Relaxed surfaces of Sm2Ru2Sn (C2/c)

Miller indices refer to the conventional cell with roughly a = 10.1 Å, b = 5.6 Å, c = 8.1 Å, beta = 105.8°. A slab's termination, or an adsorbate's site, needn't be the most stable one. Unless it was free, the lattice is the bulk crystal's, which may come from another functional.

A (11-1) slab with N added as an adsorbate (1 N, 8 Ru, 8 Sm and 4 Sn atoms), relaxed in RPBE with the first 11 atoms held:
21
Lattice="5.8597 0 0 1.2037 8.8675 0 0 0 23.365" pbc="T T F"
Sn 3.48 5.83 6.534
Sm 3.456 2.507 6.84
Ru 3.481 8.41 7.373
Sm 6.429 7.196 7.474
Ru 5.246 4.436 8.112
Ru 1.838 4.367 8.251
Sm 0.592 1.582 8.866
Ru 3.63 0.439 9.12
Sm 3.575 6.517 9.766
Sn 3.646 3.125 9.973
Sn 6.488 7.964 10.892
Sm 0.667 4.584 11.092
Ru 5.295 1.794 11.717
Sm 2.503 0.568 12.041
Ru 2.379 6.654 12.584
Ru 4.851 6.688 12.729
Ru 0.644 2.664 13.593
Sm 3.623 3.799 13.557
N 2.256 1.922 13.965
Sm 6.647 8.534 14.033
Sn 6.546 5.278 14.343

A (11-1) slab with N added as an adsorbate (1 N, 8 Ru, 8 Sm and 4 Sn atoms), relaxed in RPBE with the first 11 atoms held:
21
Lattice="5.8597 0 0 1.2037 8.8675 0 0 0 23.365" pbc="T T F"
Sn 3.48 5.83 6.534
Sm 3.456 2.507 6.84
Ru 3.481 8.41 7.373
Sm 6.429 7.196 7.474
Ru 5.246 4.436 8.112
Ru 1.838 4.367 8.251
Sm 0.592 1.582 8.866
Ru 3.63 0.439 9.12
Sm 3.575 6.517 9.766
Sn 3.646 3.125 9.973
Sn 6.488 7.964 10.892
Sm 0.687 4.532 11.129
Ru 5.276 1.737 11.586
Sm 2.498 0.752 12.236
Ru 2.431 6.702 12.578
Ru 4.864 6.699 12.766
N 4.479 1.711 13.487
Sm 3.676 3.927 13.524
Ru 0.492 2.671 13.655
Sm 6.611 8.581 14.151
Sn 0.773 5.258 14.335

A (11-1) slab (8 Ru, 8 Sm and 4 Sn atoms), relaxed in RPBE with the first 11 atoms held:
20
Lattice="5.8597 0 0 1.2037 8.8675 0 0 0 23.365" pbc="T T F"
Sn 3.48 5.83 6.534
Sm 3.456 2.507 6.84
Ru 3.481 8.41 7.373
Sm 6.429 7.196 7.474
Ru 5.246 4.436 8.112
Ru 1.838 4.367 8.251
Sm 0.592 1.582 8.866
Ru 3.63 0.439 9.12
Sm 3.575 6.517 9.766
Sn 3.646 3.125 9.973
Sn 6.488 7.964 10.892
Sm 0.701 4.572 11.097
Ru 5.299 1.784 11.745
Sm 2.478 0.641 11.999
Ru 2.439 6.721 12.613
Ru 4.889 6.656 12.756
Sm 3.716 3.901 13.397
Ru 0.778 2.672 13.5
Sm 6.675 8.576 14.026
Sn 0.798 5.256 14.327
